Relaxed structures: AuOs on amorphous Al2O3

The learned potential PET-MAD made the oxide and the electrode by melting and quenching. DFT then relaxed the atoms toward forces of 0.1 eV/Å.

A periodic stack of oxide and electrode (Al58Au39O87Os39), relaxed in r2SCAN:
223
Lattice="10.5 0 0 0 10.5 0 0 0 27.6376" pbc="T T T"
O 7.761 8.414 0.067
Al 10.104 3.333 0.359
O 2.142 5.95 0.444
O 7.152 5.668 0.639
Al 0.488 6.366 0.617
O 1.391 3.22 0.984
O 4.474 1.738 1.125
O 4.34 4.636 1.135
O 9.285 1.914 1.183
O 6.733 3.191 1.31
O 10.072 4.948 1.265
O 2.682 9.622 1.318
O 6.888 0.229 1.399
Al 5.101 10.433 1.431
Al 10.168 0.37 1.499
Al 7.455 9.02 1.725
Al 7.618 1.758 1.754
Al 5.065 3.195 1.926
Al 3.034 5.581 1.879
O 0.494 7.69 1.863
O 5.676 8.667 1.931
O 1.064 1.056 2.248
O 9.172 9.614 2.3
Al 7.169 5.91 2.391
Al 2.023 8.382 2.385
O 3.29 7.206 2.623
O 7.968 7.481 2.616
Al 1.544 2.894 2.72
Al 2.623 0.387 2.843
Al 9.76 4.723 2.995
O 4.402 0.079 3.126
Al 9.624 7.909 3.091
O 8.041 4.583 3.191
O 2.307 4.659 3.219
Al 4.928 7.673 3.192
O 5.673 6.075 3.298
O 7.586 1.831 3.485
O 2.769 2.014 3.629
O 0.028 3.275 3.619
O 5.48 3.451 3.62
O 10.037 6.219 3.733
O 1.77 9.52 3.745
Al 7.247 3.444 4.312
Al 5.041 4.82 4.726
O 5.014 8.553 4.728
O 10.042 8.346 4.8
Al 5.027 10.327 4.781
O 9.814 0.612 4.866
Al 8.063 0.981 4.959
Al 2.499 5.157 5.018
Al 10.269 2.353 5.149
Al 0.508 9.771 5.062
O 3.94 6.199 5.183
Al 2.938 2.21 5.386
Al 10.196 6.641 5.445
O 6.587 0.261 5.455
O 8.538 2.694 5.527
O 3.616 3.822 5.502
O 6.586 4.584 5.56
O 3.716 0.612 5.764
O 1.166 5.824 5.819
O 1.286 2.403 5.937
Al 4.676 7.51 6.168
O 8.878 6.228 6.454
O 1.241 9.903 6.573
Al 7.265 5.696 6.825
O 6.053 6.888 6.946
O 3.633 8.513 7.108
Al 2.861 10.063 7.075
Au 8.024 3.39 7.841
Au 6.311 0.279 8.017
Au 1.472 4.593 8.194
Au 3.751 1.518 8.492
Au 0.997 1.715 8.458
Au 9.859 6.412 8.679
Au 2.34 7.205 8.827
Au 8.765 0.935 8.964
Au 7.638 8.432 9.343
Au 10.439 9.021 9.281
Au 6.029 2.801 9.542
Au 4.725 8.78 9.605
Au 7.46 5.332 9.662
Au 9.884 3.554 9.844
Au 3.556 4.229 9.9
Au 2.345 10.179 10.064
Os 6.295 0.196 10.694
Os 1.065 5.702 10.718
Au 5.166 6.354 10.821
Os 0.137 1.105 11
Os 3.988 1.773 11.18
Os 9.247 7.089 11.373
Os 2.709 7.773 11.492
Os 8.611 10.168 11.547
Os 8.068 2.236 11.63
Os 1.559 3.33 11.671
Os 5.595 3.908 12.018
Os 6.799 8.32 12.008
Os 0.526 9.298 12.028
Os 9.776 4.68 12.313
Os 4.445 9.88 12.253
Os 7.446 5.691 12.475
Os 3.123 5.422 12.559
Os 2.033 0.843 12.834
Os 5.821 1.537 12.951
Os 0.889 6.75 13.037
Os 10.311 2.201 13.285
Os 4.546 7.515 13.322
Os 3.569 2.942 13.426
Os 8.947 8.495 13.533
Os 8.267 0.673 13.714
Os 7.382 3.441 13.829
Os 2.373 8.847 13.87
Os 1.286 4.277 14.011
Os 6.178 9.554 14.163
Os 5.094 4.983 14.289
Os 0.203 10.266 14.407
Os 6.777 7.081 14.546
Os 3.964 0.436 14.636
Au 9.267 5.906 14.702
Os 2.799 6.355 14.912
Os 1.707 1.851 15.183
Os 5.41 2.586 15.351
Os 0.481 7.924 15.438
Os 4.34 8.497 15.636
Au 9.825 3.431 15.78
Os 3.245 3.954 15.853
Au 8.439 9.234 16.022
Au 7.824 1.735 16.219
Au 7.204 4.753 16.194
Os 2.078 9.936 16.214
Au 5.803 0.01 16.759
Au 0.917 5.474 16.765
Au 4.788 6.112 16.913
Au 10.342 0.941 17.086
Au 3.482 1.557 17.263
Au 9.095 6.898 17.473
Au 2.502 7.496 17.548
Au 6.506 8.064 17.766
Au 1.406 3.1 18.005
Au 5.078 3.618 18.044
Au 0.282 8.973 18.211
Au 8.184 10.312 18.525
Au 9.548 4.365 18.586
Au 6.998 5.515 18.776
Au 3.202 9.786 18.779
Au 7.505 2.553 18.852
Au 5.249 1.067 19.321
O 2.626 3.797 20.452
O 3.917 8.546 20.597
Al 8.819 4.39 21.069
O 7.168 5.063 21.098
O 6.988 10.16 21.122
O 9.523 8.288 21.171
Al 5.362 9.289 21.232
Al 2.55 5.295 21.281
O 1.695 6.869 21.322
Al 1.736 2.652 21.386
O 6.377 7.74 21.358
O 8.347 2.655 21.48
O 0.169 3.547 21.529
Al 7.92 8.665 21.586
O 0.726 1.149 21.667
Al 5.947 6.069 21.756
Al 7.28 1.272 21.903
O 4.146 5.882 21.892
Al 0.039 7.203 22.02
Al 3.022 7.984 21.981
O 9.676 5.641 22.171
Al 9.798 2.014 22.316
O 2.005 9.275 22.635
O 5.875 1.828 22.671
O 2.815 1.872 22.709
O 8.745 0.625 22.848
O 4.756 9.743 22.79
Al 1.722 0.451 22.933
O 2.001 4.807 22.997
Al 0.231 4.552 23.186
O 7.831 8.577 23.366
Al 4.4 2.184 23.459
O 6.254 5.966 23.565
Al 3.496 5.442 23.738
O 3.159 7.37 23.746
O 10.261 2.905 23.811
O 4.614 3.923 23.845
O 0.34 7.496 23.841
Al 6.807 7.496 24.279
Al 1.685 8.623 24.3
Al 8.552 10.05 24.272
Al 5.306 10.11 24.37
Al 6.233 4.39 24.465
O 1.029 10.483 24.534
O 7.652 3.296 24.567
O 6.927 0.125 24.785
O 10.026 5.176 24.812
O 4.452 1.113 24.948
O 5.429 8.384 24.965
Al 9.656 6.923 25.16
Al 9.439 3.527 25.261
O 9.354 8.888 25.336
Al 7.436 1.688 25.386
O 9.104 1.087 25.489
O 3.487 5.723 25.488
O 7.775 6.795 25.582
Al 3.992 7.465 25.599
O 2.639 8.663 25.931
Al 0.311 0.788 26.011
O 5.938 4.667 26.202
O 0.413 2.722 26.395
O 6.415 2.174 26.69
O 3.643 3.192 26.652
O 2.038 0.887 26.827
Al 4.717 1.644 26.773
O 8.733 3.752 26.911
Al 4.284 5.016 26.918
O 10.208 7.162 26.909
O 4.983 6.902 27.049
Al 9.369 8.756 27.048
Al 2.078 2.624 27.127
Al 6.782 6.968 27.122
Al 2.898 9.899 27.205
O 4.604 10.336 27.273
Al 7.056 3.97 27.395
O 10.323 10.184 27.492

A periodic stack of oxide and electrode (Al58Au39O87Os39), relaxed in r2SCAN:
223
Lattice="10.5 0 0 0 10.5 0 0 0 28.2024" pbc="T T T"
O 2.936 4.432 0.107
Al 3.137 6.254 0.101
O 6.49 3.975 0.232
O 9.351 4.913 0.236
Al 0.621 0.848 0.338
O 6.811 6.45 0.393
Al 6.053 2.28 0.514
O 4.278 1.853 0.659
O 2.017 10.222 0.825
Al 3.83 0.087 0.851
Al 2.93 2.957 0.981
O 1.382 6.463 0.967
Al 1.434 8.307 1.021
Al 7.769 5.133 1.135
Al 5.964 7.953 1.116
O 10.08 8.607 1.255
Al 10.453 5.634 1.424
O 4.347 6.953 1.435
O 5.217 9.792 1.635
O 10.443 1.489 1.847
O 6.486 1.797 2.135
O 9.045 6.445 2.217
O 8.338 10.094 2.457
O 0.516 4.464 2.592
O 6.91 7.979 2.582
O 2.254 8.234 2.645
Al 6.593 0.055 2.657
O 2.545 2.705 2.679
O 7.648 4.437 2.729
Al 8.759 8.315 2.669
Al 0.752 2.742 2.817
Al 3.553 6.949 3.064
Al 9.481 0.769 3.296
Al 6.89 3.027 3.532
O 2.951 5.355 3.599
Al 8.342 5.819 3.824
O 8.101 1.744 3.982
O 5.133 3.279 4.082
Al 1.357 8.757 4.055
O 10.455 9.837 4.11
O 0.097 1.963 4.205
Al 3.316 3.532 4.168
Al 1.111 5.311 4.196
O 6.208 9.917 4.235
Al 6.364 7.998 4.344
O 4.498 7.727 4.398
O 8.653 7.694 4.369
O 6.668 6.18 4.55
O 9.8 5.217 4.687
O 1.186 7.088 4.732
O 1.687 3.821 5.076
O 2.451 9.596 5.135
O 7.417 3.702 5.297
O 3.576 2.084 5.603
Al 8.176 2.074 5.791
Al 0.65 2.526 5.763
Al 3.706 8.497 5.802
Al 5.214 2.797 5.897
Al 6.622 5.149 5.985
Al 6.284 10.244 5.984
Al 10.314 10.2 5.961
O 6.899 8.526 6.143
O 8.781 0.432 6.152
Al 2.958 0.533 6.228
O 6.42 1.515 6.221
Al 8.505 7.769 6.179
O 1.128 0.915 6.356
Al 9.543 4.882 6.417
O 4.533 9.951 6.413
O 9.647 3.104 6.516
O 10.188 8.476 6.547
Al 1.045 7.223 6.557
O 5.253 4.363 6.675
O 8.139 6.003 6.657
O 2.717 7.585 6.907
O 0.386 5.736 7.128
Au 2.519 0.421 8.874
Au 3.039 7.98 9.134
Au 10.195 0.603 9.182
Au 4.627 2.408 9.215
Au 8.606 6.651 9.193
Au 5.245 10.063 9.151
Au 0.859 5.555 9.445
Au 8.066 9.283 9.441
Au 7.36 1.401 9.473
Au 3.695 5.129 9.518
Au 8.331 4.01 9.745
Au 1.418 2.819 9.825
Au 0.28 8.394 10.053
Au 6.219 5.962 10.36
Os 3.283 9.688 11.195
Os 9.34 1.98 11.347
Os 6.277 3.239 11.4
Au 6.194 8.617 11.444
Os 3.682 7.188 11.649
Os 1.039 0.372 11.65
Os 5.16 0.768 11.656
Os 3.543 2.857 11.665
Os 1.959 5.1 11.764
Au 8.837 6.906 11.854
Os 9.473 4.355 12.27
Os 4.719 5.02 12.418
Os 7.496 0.415 12.474
Os 1.212 7.624 12.528
Os 9.561 9.34 12.455
Os 1.079 2.759 12.56
Os 7.163 5.245 13.02
Os 3.038 0.895 13.222
Os 7.769 2.77 13.515
Os 9.881 1.134 13.633
Os 3.326 8.845 13.602
Os 5.174 2.437 13.684
Os 5.491 7.285 13.729
Os 0.599 5.442 13.82
Os 2.915 3.762 14.026
Os 3.03 6.268 13.98
Os 7.58 8.76 14.036
Os 0.992 9.744 14.047
Os 5.342 10.377 14.145
Os 9.883 7.701 14.355
Os 8.957 4.684 14.804
Os 5.268 4.84 14.889
Os 7.701 0.603 15.051
Os 1.387 1.964 15.055
Os 7.353 6.477 15.3
Os 3.166 0.215 15.698
Os 9.413 2.391 15.759
Os 6.599 2.763 15.909
Os 4.708 8.544 15.862
Au 2.004 7.958 15.981
Os 3.989 2.62 16.093
Au 0.759 4.352 16.321
Au 10.02 9.692 16.322
Os 5.497 0.528 16.627
Au 3.272 5.39 16.639
Au 7.413 8.77 16.776
Au 9.789 6.695 16.895
Au 7.766 4.7 17.349
Au 5.535 6.632 17.533
Au 0.775 1.33 17.639
Au 8.322 1.014 17.807
Au 5.002 3.846 18.311
Au 1.983 9.481 18.413
Au 3.349 1.39 18.509
Au 1.96 6.784 18.597
Au 4.714 9.238 18.634
Au 2.072 3.896 18.743
Au 9.79 3.244 18.79
Au 10.02 8.511 19.003
Au 5.997 1.349 19.209
Au 7.644 6.574 19.322
Au 7.49 9.463 19.413
Au 10.222 5.755 19.657
Au 7.33 3.757 19.818
O 3.9 8.966 21.026
O 0.7 2.754 21.23
O 6.919 7.768 21.276
O 2.241 5.414 21.559
O 0.934 10.12 21.557
O 6.206 3.396 21.726
Al 5.234 8.071 21.734
Al 0.271 1.245 21.881
O 4.885 6.254 21.929
Al 0.9 6.611 21.883
Al 2.498 9.453 21.956
O 9.212 0.487 22.138
O 9.896 7.617 22.058
Al 1.331 3.987 22.211
Al 6.165 5.059 22.257
Al 8.152 7.345 22.432
Al 9.883 9.378 22.587
Al 3.615 5.21 22.723
O 2.03 7.839 22.655
O 7.045 0.892 23.09
O 2.789 3.576 23.109
O 7.569 5.783 23.121
Al 6.199 2.4 23.207
O 0.419 5.25 23.185
O 5.476 9.127 23.153
O 2.77 0.007 23.443
O 8.273 8.751 23.477
Al 8.727 1.457 23.682
O 0.147 1.692 23.703
O 5.163 4.427 23.681
O 4.776 1.576 24.011
O 7.764 3.085 24.022
Al 7.039 9.887 23.996
O 0.248 9.581 24.119
Al 4.439 10.161 24.182
O 3.397 6.069 24.307
Al 2.532 7.565 24.315
Al 3.457 2.625 24.409
Al 1.299 0.537 24.571
Al 7.73 4.752 24.611
Al 0.351 5.577 24.899
O 3.5 8.771 25.132
O 8.415 0.453 25.162
O 1.014 7.195 25.179
Al 4.608 5.178 25.309
O 2.184 1.888 25.407
O 5.897 9.985 25.372
O 9.188 5.27 25.457
Al 0.141 8.726 25.634
O 3.744 3.709 25.807
O 6.426 5.133 25.78
O 0.919 4.468 26.221
O 1.35 9.983 26.244
Al 8.466 1.212 26.727
Al 2.204 3.293 26.65
O 9.452 8.212 26.713
Al 2.893 9.24 26.701
O 9.127 2.741 26.757
Al 9.734 4.275 26.847
O 4.432 6.057 26.98
Al 6.03 10.114 27.076
O 4.273 10.074 27.42
O 6.782 1.191 27.496
Al 5.991 5.406 27.46
O 9.558 0.261 27.81
O 2.537 7.942 27.789
O 1.639 2.276 28.085
O 7.056 9.019 28.084
Al 8.942 9.088 28.075

A periodic stack of oxide and electrode (Al58Au39O87Os39), relaxed in r2SCAN:
223
Lattice="10.5 0 0 0 10.5 0 0 0 28.1662" pbc="T T T"
O 4.602 2.438 0.073
O 10.191 7.414 0.147
O 3.952 5.371 0.21
O 5.924 10.4 0.218
O 6.76 4.164 0.261
Al 5.81 8.705 0.454
O 0.427 1.694 0.646
Al 5.095 4.082 0.598
Al 0.601 3.458 0.8
O 7.506 8.163 0.822
Al 5.696 1.336 1.074
Al 2.386 5.34 1.054
O 0.488 9.614 1.169
Al 7.915 3.619 1.419
O 4.369 8.392 1.36
O 7.39 1.865 1.628
O 2.179 3.68 1.68
O 9.669 3.994 1.687
O 1.663 6.658 1.935
Al 0.285 7.896 1.892
Al 0.797 0.613 2.048
O 4.798 4.073 2.38
O 4.721 1.464 2.56
O 9.254 6.982 2.581
Al 7.65 7.774 2.644
O 6.079 6.87 2.696
Al 8.087 0.73 2.809
O 2.304 1.07 2.789
Al 3.336 2.823 2.763
O 7.631 4.644 2.82
O 9.855 0.728 3.031
Al 4.554 7.784 2.953
O 7.488 9.565 3.069
Al 5.984 5.153 3.185
Al 9.366 5.253 3.215
Al 3.774 0.321 3.513
O 3.635 6.486 3.723
O 0.875 8.255 3.685
Al 1.819 6.659 3.763
O 0.52 5.392 4
O 4.351 9.226 4.005
O 7.867 1.321 4.437
O 2.791 3.417 4.378
O 7.548 7.63 4.689
Al 9.847 0.885 4.835
O 6.034 5.215 4.907
Al 7.547 9.356 4.895
O 10.324 2.565 5.009
O 3.759 1.07 5.085
O 8.818 5.102 5.058
Al 0.163 8.845 5.263
O 9.157 9.812 5.326
O 0.936 0.008 5.445
Al 1.343 3.322 5.495
Al 3.822 6.214 5.612
Al 7.449 6.153 5.612
O 2.077 6.475 5.599
Al 3.827 2.794 5.784
Al 0.379 5.982 5.811
Al 6.902 1.474 5.908
Al 4.702 9.186 5.89
O 6.294 10.191 5.858
Al 9.264 3.65 6.028
O 5.598 2.654 6.077
O 4.91 7.477 6.071
Al 2.429 0.533 6.241
O 10.15 7.474 6.168
O 4.059 4.597 6.406
Al 5.817 4.384 6.513
O 2.277 2.293 6.614
O 0.343 4.392 6.568
O 8.174 2.472 6.668
O 3.342 9.704 6.823
O 7.132 5.333 7.142
Au 7.513 2.493 8.874
Au 1.053 6.161 9.022
Au 3.83 6.983 9.212
Au 9.228 8.253 9.307
Au 4.251 9.698 9.309
Au 9.713 0.518 9.414
Au 1.903 0.986 9.449
Au 4.472 1.922 9.383
Au 1.495 8.819 9.356
Au 6.994 10.375 9.352
Au 6.488 7.713 9.46
Au 7.423 5.16 9.644
Au 2.215 3.669 9.837
Au 9.946 3.439 9.976
Au 4.81 4.544 10.387
Au 9.674 6.069 11.01
Au 6.435 2.32 11.226
Au 2.438 6.066 11.392
Au 5.537 9.852 11.82
Au 8.364 0.501 11.94
Au 0.55 1.571 11.87
Au 10.454 8.999 11.855
Au 2.704 8.808 12.047
Au 5.053 6.976 12.125
Au 7.749 7.978 12.063
Au 3.421 1.152 12.331
Os 6.793 4.821 12.384
Os 8.806 3.253 12.69
Os 3.307 3.891 12.748
Os 0.661 4.305 12.754
Os 0.775 6.793 13.333
Os 8.849 5.849 13.596
Os 5.661 2.724 13.673
Os 10.14 0.054 14.061
Os 7.133 9.668 14.072
Os 5.022 5.213 14.213
Os 4.446 8.676 14.201
Os 1.597 2.311 14.263
Os 2.309 10.155 14.437
Os 7.971 1.611 14.461
Os 9.351 8.203 14.592
Os 2.321 5.209 14.723
Os 4.78 0.56 14.753
Os 7.357 4.117 14.87
Os 9.923 3.837 14.978
Os 3.79 3.072 15.274
Os 7.197 6.797 15.354
Os 2.207 7.63 15.353
Os 10.466 6.148 15.728
Os 10.41 1.518 16.085
Os 4.675 6.988 16.071
Os 8.586 10.211 16.13
Os 6.111 9.078 16.22
Os 5.992 2.166 16.294
Os 0.581 9.503 16.276
Os 2.402 1.228 16.526
Os 1.495 3.707 16.536
Os 3.557 9.412 16.544
Os 5.575 4.723 16.796
Os 8.372 2.653 16.956
Os 8.846 7.794 17.017
Os 8.306 5.155 17.085
Os 3.124 5.519 17.34
Os 3.805 3.069 17.832
Os 6.541 6.933 17.877
Au 1.042 7.287 17.97
Au 6.725 0.324 18.207
Au 9.533 0.525 18.67
Au 3.93 7.925 18.736
Au 4.054 0.459 18.763
Au 1.365 2.078 18.918
Au 6.355 2.996 18.945
Au 1.526 9.807 18.89
Au 1.133 4.766 19.05
Au 9.07 3.54 19.317
Au 4.913 5.295 19.439
Au 8.029 8.742 19.431
Au 9.275 6.348 19.515
O 3.627 7.733 21.092
O 5.267 10.404 21.176
O 1.956 5.096 21.384
O 8.98 3.296 21.578
Al 2.369 6.722 21.71
O 0.791 7.586 21.817
Al 4.113 9.261 21.773
O 0.876 2.305 21.927
O 6.043 2.801 21.895
O 2.493 10.145 21.901
Al 7.473 3.905 22.02
O 7.342 5.705 22.04
Al 8.767 6.83 21.952
O 10.212 0.058 22.127
Al 6.216 1.003 22.09
Al 0.933 9.297 22.127
Al 9.667 1.87 22.331
O 3.251 2.617 22.346
O 8.193 8.417 22.329
O 7.94 0.928 22.398
Al 1.784 3.745 22.365
Al 2.162 1.235 22.541
Al 4.674 3.462 22.803
O 4.718 5.179 22.805
Al 8.711 9.921 22.886
Al 6.26 5.62 23.444
O 2.476 6.813 23.537
O 4.487 8.824 23.461
O 9.591 6.413 23.569
O 5.533 0.814 23.731
O 7.207 4.061 23.876
Al 0.745 7.193 23.851
O 0.784 8.95 23.887
O 9.781 2.509 24.08
O 1.621 0.979 24.212
O 1.735 3.893 24.174
Al 3.947 7.307 24.39
O 5.861 6.868 24.578
O 9.085 10.18 24.612
O 4.649 3.313 24.652
Al 4.895 9.931 24.837
Al 8.405 3.221 24.947
Al 0.386 10.291 24.986
Al 5.648 1.93 25.088
Al 0.93 2.427 25.075
Al 3.155 4.15 25.258
Al 9.295 6.083 25.32
O 7.365 1.841 25.645
O 0.468 6.605 25.61
O 6.569 9.504 25.558
O 3.674 5.821 25.669
O 3.753 8.672 25.742
Al 7.988 0.115 25.92
O 9.017 4.504 25.91
Al 6.625 7.761 25.855
O 4.544 0.863 25.954
O 0.121 1.271 26.195
O 8.292 7.344 26.234
O 2.462 2.871 26.335
O 0.836 9.371 26.468
Al 2.503 9.129 26.95
Al 3.435 1.58 27.12
Al 4.007 6.688 27.185
Al 0.861 6.602 27.298
O 5.578 7.502 27.26
O 8.911 10.026 27.355
Al 0.28 0.2 27.646
O 2.427 7.427 27.565
O 2.545 0.214 27.717
Al 8.778 8.278 27.762
O 1.103 4.968 28.003

A periodic stack of oxide and electrode (Al58Au39O87Os39), relaxed in r2SCAN:
223
Lattice="10.5 0 0 0 10.5 0 0 0 28.7675" pbc="T T T"
Al 3.672 1.562 0.215
O 4.584 3.098 0.235
O 5.626 7.825 0.44
O 4.984 0.237 0.49
Al 9.231 5.625 0.46
Al 2.02 5.766 0.47
Al 4.352 9.096 0.63
O 8.622 3.93 0.728
Al 6.221 3.535 0.795
Al 9.68 9.899 0.761
Al 6.696 0.318 0.899
O 7.113 2.007 0.879
O 9.819 1.135 0.951
O 0.368 5.344 0.979
O 8.156 6.762 1.044
O 1.06 9.759 1.08
O 2.215 7.385 1.154
Al 1.175 1.072 1.499
Al 8.864 2.415 1.726
O 5.777 5.12 1.697
Al 6.593 6.818 1.673
O 2.982 1.598 2.023
O 2.543 4.843 2.054
O 3.863 9.188 2.334
O 9.242 9.243 2.314
O 0.277 2.799 2.447
Al 0.824 4.5 2.534
O 6.604 10.095 2.549
Al 4.208 5.042 2.655
Al 2.819 7.806 2.745
O 8.014 2.34 3.228
O 4.162 6.716 3.236
O 0.842 0.388 3.293
O 6.813 7.611 3.287
Al 0.163 9.254 3.426
Al 3.609 2.272 3.538
Al 7.897 9.176 3.521
Al 5.02 9.97 3.45
O 4.508 3.797 3.835
O 1.469 8.067 3.827
O 4.997 1.179 3.877
O 0.029 5.033 3.933
Al 0.614 1.949 4.01
Al 6.786 1.639 4.206
Al 5.447 7.276 4.409
O 2.133 2.761 4.471
O 9.346 8.803 4.603
O 4.982 8.899 4.827
O 7.566 0.15 4.889
O 10.087 1.606 5.336
O 5.776 5.818 5.311
O 6.485 2.775 5.519
O 2.363 5.849 5.457
Al 10.126 5.165 5.593
Al 1.541 7.372 5.576
Al 5.231 4.09 5.721
Al 2.307 4.135 5.777
Al 8.831 0.547 6.056
O 8.502 4.753 6.13
O 10.403 6.83 6.139
Al 9.214 8.148 6.244
O 3.77 3.595 6.505
O 0.638 3.932 6.469
Al 7.112 5.888 6.54
O 7.66 7.494 6.537
O 1.669 8.846 6.455
Al 7.586 3.341 6.793
Al 10.473 2.374 6.949
O 9.582 9.739 7.001
Au 4.877 9.892 7.06
O 8.664 2.015 7.208
O 6.338 4.479 7.316
O 1.047 1.182 7.52
Al 0.874 9.94 7.518
Au 4.06 1.987 8.378
Au 5.165 7.837 9.007
Au 3.141 9.804 9.128
Au 10.485 6.828 9.31
Au 5.868 0.154 9.517
Au 9.262 4.305 9.804
Au 4.303 4.503 9.768
Au 1.627 1.703 9.933
Au 7.688 8.616 9.935
Au 1.533 4.513 10.04
Au 6.693 5.844 10.042
Au 0.5 9.466 10.005
Au 9.347 1.555 10.139
Au 6.778 2.788 10.243
Au 2.825 7.046 10.214
Au 4.223 2.024 11.174
Os 8.84 6.609 11.471
Os 7.381 0.401 11.699
Au 2.653 9.446 11.834
Os 0.78 7.309 12.023
Os 9.214 9.047 12.095
Au 4.798 7.766 12.201
Os 0.351 0.697 12.312
Os 7.75 4.488 12.274
Os 5.216 5.085 12.336
Os 1.69 2.969 12.446
Os 0.036 4.852 12.459
Os 2.694 5.428 12.572
Os 8.987 2.421 12.805
Os 4.886 0.066 13.021
Os 6.352 2.087 13.33
Os 6.923 6.653 13.422
Os 6.909 9.092 13.409
Os 3.956 3.247 13.585
Os 2.59 0.916 13.716
Os 0.673 9.197 13.84
Os 9.477 7.186 14.023
Os 8.943 0.059 14.088
Os 1.638 6.88 14.447
Os 9.294 4.447 14.516
Os 1.579 4.376 14.639
Os 6.566 4.382 14.579
Os 0.234 2.078 14.692
Au 3.406 8.863 14.699
Au 4.113 5.668 15.005
Os 6.423 0.258 15.204
Os 8.159 2.219 15.218
Os 5.241 2.438 15.705
Au 5.629 7.858 15.791
Os 8.157 8.798 15.792
Os 1.598 0.07 15.889
Os 2.728 2.455 15.927
Os 7.925 6.181 15.92
Os 0.075 8.446 16.203
Os 10.497 5.874 16.251
Os 9.659 0.549 16.606
Os 9.748 3.351 16.901
Au 4.219 0.141 16.97
Os 7.186 3.986 17.002
Au 2.539 6.849 17.094
Au 4.298 4.482 17.529
Os 1.113 1.739 17.757
Au 7.184 10.458 17.757
Au 1.449 4.509 18.09
Os 8.959 5.368 18.311
Au 6.353 6.359 18.308
Au 1.583 9.163 18.302
Au 8.922 8.1 18.433
Au 5.758 2.259 18.538
Au 4.308 8.272 18.503
Au 8.62 2.744 19.239
Au 9.647 0.153 19.369
Au 3.096 2.779 19.376
Au 6.586 8.624 19.882
Au 4.453 0.221 20.01
Au 1.736 0.6 20.174
O 9.129 5.715 20.304
Au 7.097 0.794 20.447
Al 9.786 4.366 21.294
Al 9.799 7.062 21.291
O 0.478 8.304 21.373
O 0.24 2.912 21.727
O 3.451 3.854 21.76
O 0.302 5.652 22.039
Al 2.05 2.864 22.249
O 6.235 5.852 22.317
O 8.453 7.803 22.268
O 8.614 0.622 22.407
O 2.089 1.135 22.498
O 8.482 3.786 22.472
Al 4.652 4.904 22.507
Al 9.37 2.157 22.649
Al 1.13 8.663 22.9
O 3.458 6.143 23.03
Al 8.728 9.482 22.966
Al 1.721 5.615 23.105
O 2.779 9.187 23.196
Al 7.209 4.703 23.285
Al 6.933 7.324 23.265
Al 3.221 0.455 23.621
O 5.701 3.834 23.656
O 1.701 3.929 23.712
O 10.349 9.526 23.773
O 5.324 7.859 23.92
O 1.377 7.164 23.967
Al 3.539 7.71 23.963
O 7.4 9.1 24.081
O 3.616 2.133 24.298
O 9.607 2.189 24.409
O 7.718 6.031 24.434
O 4.405 10.289 24.775
Al 5.247 2.59 24.898
Al 5.845 9.292 24.862
Al 2.745 3.633 25.198
O 6.712 1.711 25.277
O 10.211 5.186 25.363
Al 10.356 3.42 25.496
Al 10.458 9.491 25.529
Al 8.389 1.481 25.586
O 2.428 5.426 25.62
Al 0.931 6.512 25.689
O 3.266 7.989 25.723
O 10.046 7.73 25.768
Al 8.774 6.398 25.901
O 1.408 2.774 26.093
O 4.355 3.617 26.081
O 1.402 10.291 26.126
O 8.963 10.342 26.116
Al 3.738 9.687 26.485
O 5.533 9.097 26.633
O 9.031 2.788 26.67
Al 3.258 6.508 26.805
O 7.671 7.628 26.824
O 5.056 6.218 26.923
Al 1.884 1.286 26.957
O 3.605 0.914 27.128
Al 6.011 7.575 27.418
Al 8.544 9.063 27.352
O 8.925 5.453 27.472
O 1.517 6.934 27.498
Al 4.752 4.424 27.588
Al 8.216 3.867 27.735
O 6.518 4.131 27.884
O 10.128 8.831 28.134
O 3.162 8.981 28.115
O 3.27 5.245 28.179
Al 1.448 8.488 28.602
O 1.822 1.649 28.668
O 7.898 9.918 28.746
